Relaxed structures: amorphous Fe55B25Ta11Cr9

A learned potential made each cell by melting and quenching, and DFT then relaxed it at 0 K.

A cell of the glass, with its volume free (25 B, 9 Cr, 55 Fe and 11 Ta atoms), relaxed in r2SCAN:
100
Lattice="10.3215 0 0 0 10.3215 0 0 0 10.3215" pbc="T T T"
Fe 8.853 0.02 0.016
Ta 1.425 3.505 0.119
Fe 3.068 9.802 0.076
Ta 4.772 4.455 0.173
Fe 9.514 2.479 0.744
Fe 1.371 6.077 0.723
Fe 7.131 8.668 0.774
Fe 1.374 0.986 1.207
B 7.797 1.317 1.168
Cr 0.751 9.07 1.174
Fe 3.493 2.199 1.409
Fe 5.939 2.242 1.389
Fe 7.203 4.404 1.463
B 3.366 5.867 1.52
Fe 5.391 6.906 1.481
Fe 3.06 8.018 1.727
Fe 4.99 9.764 1.664
Fe 8.285 6.488 1.959
Fe 8.961 8.811 2.213
Fe 9.929 4.361 2.251
Fe 9.573 0.818 2.417
Fe 4.561 4.252 2.533
B 6.897 8.019 2.724
Fe 2.17 4.566 2.773
Fe 2.853 10.185 2.771
Fe 7.833 2.425 2.901
Fe 7.046 10.262 2.874
Fe 1.259 2.355 3
Ta 0.554 6.814 3.051
Fe 4.848 1.496 3.377
B 6.129 3.338 3.371
B 3.28 2.928 3.546
Fe 3.656 6.441 3.503
Fe 0.636 9.539 3.736
Ta 6.313 5.861 3.752
B 2.555 8.327 3.785
B 2.725 1.399 4.232
Ta 5.15 8.653 4.209
B 0.529 4.605 4.25
Fe 8.734 5.105 4.341
Ta 8.537 7.86 4.52
Fe 8.75 0.124 4.575
Ta 9.525 2.609 4.668
B 7.237 3.695 4.698
Cr 4.731 3.823 4.991
Fe 1.994 5.76 5.201
B 10.19 6.269 5.207
Ta 6.67 1.497 5.258
Cr 2.008 3.237 5.298
B 3.19 7.657 5.293
Cr 3.067 9.848 5.279
Fe 1.157 7.978 5.437
Fe 1.088 0.891 5.477
B 6.495 7.204 5.698
Fe 4.133 1.596 5.758
Fe 4.586 6.308 5.765
B 10.182 9.477 5.763
Fe 7.16 9.146 6.25
B 3.324 4.771 6.261
Fe 6.525 4.998 6.259
B 5.274 10.155 6.253
Fe 10.157 4.527 6.397
B 0.351 2.582 6.64
Fe 8.088 3.233 6.838
B 0.655 6.378 6.759
Fe 4.312 8.444 6.926
B 3.55 3.171 6.951
Ta 8.447 6.385 7.025
Ta 9.345 0.69 7.28
Fe 9.999 8.16 7.321
Fe 2.548 6.867 7.488
Cr 1.634 9.599 7.519
Fe 5.588 2.947 7.596
Cr 1.845 4.272 7.58
Fe 6.815 0.946 7.748
Fe 1.873 1.863 7.747
Fe 6.122 7.198 7.784
B 5.905 9.447 7.907
Fe 4.406 5.124 7.958
Ta 4.026 0.533 8.139
B 8.906 4.531 8.257
Fe 10.092 3.018 8.58
Fe 6.815 4.764 8.711
Fe 0.399 5.803 8.739
B 3.217 8.621 8.658
Fe 7.818 8.866 8.658
B 9.999 9.314 8.93
Fe 3.571 3.026 9.051
B 2.607 5.134 9.259
Cr 0.687 0.754 9.437
Cr 7.638 2.656 9.449
B 5.387 6.362 9.444
Fe 1.4 8.069 9.451
Fe 5.125 8.508 9.622
B 2.655 1.499 9.877
Fe 3.462 6.845 9.91
Fe 7.268 6.641 10.025
Cr 6.237 0.407 10.084
Fe 9.446 7.544 10.145
Fe 9.142 4.911 10.292

A cell of the glass, with its volume free (25 B, 9 Cr, 55 Fe and 11 Ta atoms), relaxed in r2SCAN:
100
Lattice="10.2855 0 0 0 10.2855 0 0 0 10.2855" pbc="T T T"
Fe 6.592 9.736 0
B 4.475 10.005 0.026
Cr 8.161 6.207 0.08
Fe 4.729 7.727 0.139
Cr 2.769 1.317 0.333
Fe 0.108 1.935 0.393
B 7.196 4.385 0.45
B 6.884 7.76 0.504
Ta 0.891 9.428 0.497
B 4.438 2.683 0.815
Fe 1.886 3.869 0.933
Fe 2.623 6.838 1.294
Ta 0.134 6.4 1.352
Fe 4.277 4.78 1.453
Fe 8.572 8.743 1.488
Fe 3.325 9.086 1.494
B 8.561 2.532 1.656
B 1.471 2.003 1.94
Fe 7.432 0.7 2.007
Fe 4.802 0.801 1.972
Cr 6.36 2.998 1.964
Fe 8.436 4.629 2.071
Ta 6.425 6.067 2.093
Fe 6.099 8.799 2.27
Cr 9.819 0.764 2.399
Fe 0.049 3.493 2.371
Fe 3.328 2.755 2.53
Fe 2.128 0.29 2.893
Fe 0.355 8.763 2.929
Fe 2.008 5.222 2.982
Fe 4.242 6.74 3.054
B 5.285 4.198 3.296
Fe 8.625 7.178 3.269
B 5.041 2.342 3.516
B 9.908 5.302 3.475
Fe 8.515 2.352 3.846
B 0.362 6.79 3.801
Fe 4.115 9.19 3.795
Cr 2.251 7.675 3.857
Fe 1.423 2.728 4.02
Fe 6.108 0.519 4.222
Fe 7.589 4.966 4.187
Fe 8.35 9.601 4.288
Fe 3.617 4.154 4.532
B 9.71 3.934 4.571
B 5.499 5.41 4.57
Ta 6.339 7.754 4.599
Fe 0.344 0.427 4.702
Ta 3.469 1.355 4.944
B 2.175 9.528 4.854
Ta 6.197 3.137 5.25
Fe 0.099 8.333 5.315
Ta 1.246 5.31 5.369
Fe 4.005 6.647 5.449
Fe 9.119 6.105 5.486
Fe 8.127 1.369 6.037
Fe 4.22 9.271 6.2
Ta 0.539 2.37 6.346
B 4.631 4.723 6.299
B 4.217 3.001 6.373
Cr 8.561 3.802 6.353
Fe 6.845 9.683 6.391
Fe 2.177 7.96 6.644
Ta 6.636 5.766 6.652
Fe 1.675 10.229 6.682
Fe 8.183 7.887 6.804
Fe 5.58 1.304 6.907
B 5.733 7.905 6.852
Fe 2.745 4.165 7.16
Fe 9.44 9.973 7.197
Cr 0.095 7.157 7.43
B 1.854 6.029 7.468
B 7.165 2.495 7.621
Fe 10.217 4.681 7.7
Ta 3.265 1.54 7.911
Fe 5.397 3.655 7.967
Ta 4.076 6.572 7.985
B 7.277 0.783 8.237
B 8.568 6.236 8.153
Fe 9.182 2.21 8.291
B 0.874 8.996 8.281
Fe 5.314 9.52 8.309
B 7.722 9.359 8.375
Fe 7.626 4.354 8.633
Fe 6.751 7.499 8.719
Fe 0.881 0.732 8.751
Fe 2.977 9.427 8.844
Fe 1.311 2.991 8.909
Fe 1.632 5.23 9.305
B 9.981 6.085 9.293
Cr 9.285 8.142 9.294
Fe 1.819 7.454 9.394
Fe 3.678 3.797 9.508
Cr 5.337 1.541 9.577
Fe 5.698 5.605 9.75
Fe 8.818 0.22 9.874
Fe 7.627 2.308 10.075
B 3.543 5.84 10.11
B 5.745 3.541 10.211
Fe 9.601 4.091 10.213

A cell of the glass, with its volume free (25 B, 9 Cr, 55 Fe and 11 Ta atoms), relaxed in r2SCAN:
100
Lattice="10.2889 0 0 0 10.2889 0 0 0 10.2889" pbc="T T T"
Ta 6.191 8.222 0.164
Ta 4.056 2.047 0.405
B 10.034 8.341 0.421
Fe 6.491 3.362 0.452
Fe 0.812 6.644 0.547
Cr 3.599 7.415 0.543
Ta 3.097 4.863 0.605
B 7.477 5.213 0.669
Fe 1.757 8.894 1.045
Ta 10.216 0.285 1.069
B 8.419 8.432 1.112
Fe 1.525 2.707 1.165
Fe 9.436 2.777 1.187
Fe 9.296 5.123 1.432
Fe 5.673 5.718 1.374
Fe 3.972 9.884 1.432
B 7.602 1.988 1.62
Fe 7.686 10.256 1.648
B 0.987 4.765 1.735
B 2.221 0.76 1.773
Fe 7.654 6.716 2.13
Fe 5.775 1.505 2.22
B 5.843 9.764 2.252
Fe 4.967 3.748 2.429
Fe 9.808 7.817 2.494
Cr 1.707 6.691 2.646
Fe 5.177 7.838 2.609
B 3.199 8.171 2.597
B 0.014 3.606 2.815
Ta 7.552 3.907 2.997
Fe 3.746 5.893 2.974
Fe 3.543 1.879 3.202
Fe 1.032 1.746 3.288
Fe 2.042 4.159 3.41
Cr 1.582 9.433 3.434
Fe 7.274 8.722 3.485
Ta 8.773 1.223 3.592
Fe 9.949 5.538 3.652
Fe 4.249 9.792 3.773
B 3.982 4.023 4.068
B 8.28 6.734 4.101
Ta 5.897 6.07 4.24
B 0.723 7.431 4.335
Fe 6.254 0.916 4.427
Fe 9.425 8.779 4.647
B 2.45 0.844 4.669
Cr 3.116 7.534 4.739
Fe 10.146 3.301 4.909
Cr 0.418 0.387 5.223
B 7.537 7.702 5.344
Fe 2.778 2.75 5.44
Fe 8.003 4.864 5.4
B 2.548 9.589 5.384
Fe 1.202 5.645 5.471
Ta 5.572 3.276 5.62
Fe 3.616 5.091 5.669
Fe 5.636 8.512 5.673
Fe 4.262 0.675 5.822
Fe 7.707 9.961 5.788
Fe 7.895 2.377 5.909
Fe 9.37 6.737 6.008
Fe 1.177 8.205 6.205
B 4.442 6.878 6.294
B 6.206 1.199 6.607
Fe 6.26 5.93 6.712
Fe 9.946 1.624 6.881
Cr 1.597 3.862 7.122
Fe 9.588 4.153 7.109
Fe 3.55 8.843 7.053
Fe 9.723 9.313 7.201
Fe 2.647 6.503 7.339
Ta 1.884 0.536 7.392
B 7.305 4.151 7.371
B 8.292 5.695 7.7
Ta 7.572 7.919 7.718
Cr 8 0.645 7.867
Fe 5.824 9.852 7.869
Fe 4.276 1.533 8.018
B 8.433 2.705 7.995
Fe 0.189 6.338 8.102
Ta 4.497 4.383 8.195
Fe 6.386 2.512 8.346
Fe 5.011 7.366 8.287
B 2.264 5.024 8.715
B 10.104 0.286 8.848
B 3.072 7.871 8.808
Cr 2.425 2.947 8.991
Fe 1.05 8.633 8.995
Fe 0.09 2.326 9.129
Fe 6.647 5.652 9.095
Fe 8.517 4.214 9.374
B 2.148 6.567 9.379
Fe 3.86 9.61 9.381
Fe 8.496 9.338 9.583
Fe 1.974 0.688 9.921
Cr 8.271 1.5 9.871
Fe 0.58 4.515 9.868
B 4.843 6.075 9.859
Fe 8.754 6.789 9.989
Fe 6.072 0.553 10.067

A cell of the glass, with its volume free (25 B, 9 Cr, 55 Fe and 11 Ta atoms), relaxed in r2SCAN:
100
Lattice="10.3044 0 0 0 10.3044 0 0 0 10.3044" pbc="T T T"
Fe 7.13 4.62 0.196
Ta 2.964 5.461 0.235
Ta 6.465 7.809 0.222
Fe 3.367 2.564 0.319
Cr 1.48 7.807 0.337
Fe 3.91 7.824 0.279
Cr 4.461 10.286 0.611
Fe 6.012 2.178 0.737
Fe 10.041 9.77 0.86
Ta 8.556 1.762 1.028
B 7.965 9.559 1.084
Fe 4.97 4.145 1.226
Fe 9.116 7.572 1.3
Ta 0.931 3.393 1.372
Fe 9.103 4.75 1.42
Cr 2.252 9.7 1.693
B 4.963 8.542 1.949
Fe 6.421 0.184 2.01
B 0.323 1.113 2.038
Fe 5.237 6.318 2.095
Fe 1.033 5.941 2.156
Fe 2.449 1.641 2.444
Fe 3.039 7.273 2.531
Fe 7.107 3.721 2.715
Fe 2.995 4.376 2.742
Fe 7.607 6.101 2.74
Fe 6.996 8.314 2.677
Fe 0.682 8.149 2.84
Fe 4.752 2.214 2.857
B 7.294 1.655 3.209
B 5.083 4.401 3.248
Fe 4.34 10.05 3.234
Ta 8.804 10.059 3.335
B 8.962 7.75 3.427
Ta 9.593 2.688 3.536
B 0.961 4.396 3.589
B 4.037 5.914 3.833
Fe 9.664 5.888 3.899
Fe 0.835 0.322 3.951
Cr 5.093 7.99 4.122
B 2.733 0.474 4.242
Fe 6.38 0.02 4.55
Fe 6.059 5.715 4.508
Fe 2.56 8.7 4.475
Fe 6.051 2.975 4.818
Cr 1.754 6.042 4.819
Ta 2.114 2.724 4.959
Fe 4.041 4.244 5.024
Fe 7.659 7.799 4.977
Cr 0.025 8.511 5.114
Fe 4.296 1.288 5.205
Fe 8.048 1.785 5.279
Fe 7.972 4.447 5.267
Fe 0.046 4.166 5.558
Fe 3.801 6.706 5.779
B 7.332 6.142 6.136
B 5.787 7.204 6.089
Fe 2.223 0.005 6.244
Fe 0.136 1.158 6.236
B 6.358 8.902 6.251
Fe 4.372 9.135 6.25
Fe 9.354 6.612 6.407
B 6.927 3.12 6.715
B 2.521 8.183 6.713
Ta 8.419 9.732 6.662
Fe 6.315 0.992 6.79
Fe 5.664 5.046 6.809
Fe 4.699 2.784 6.989
B 1.045 3.174 7.049
Fe 9.038 2.878 7.139
B 4.165 0.633 7.211
Ta 2.858 4.651 7.211
Fe 0.479 8.872 7.556
Fe 7.087 7.43 7.674
Fe 2.572 1.895 7.803
Fe 7.789 4.828 7.813
Fe 0.075 4.999 7.814
B 9.104 7.821 8.018
Fe 1.674 6.814 8.065
B 1.078 0.476 8.176
Ta 4.406 7.034 8.219
B 0.492 2.163 8.312
Fe 5.761 9.395 8.397
B 7.27 0.503 8.608
Fe 7.173 2.595 8.827
Ta 2.975 9.543 8.75
Cr 9.353 0.84 8.866
Fe 5.003 4.129 9.036
B 6.389 5.924 8.962
Cr 4.973 1.376 9.059
Fe 1.628 3.732 9.2
Fe 8.548 6.373 9.409
Fe 8.288 9.1 9.371
B 0.722 9.609 9.449
Fe 9.403 3.453 9.542
B 10.061 8.015 9.508
Cr 0.346 5.797 10.13
B 6.718 0.081 10.236
Fe 1.184 1.287 10.237
B 5.21 5.893 10.253
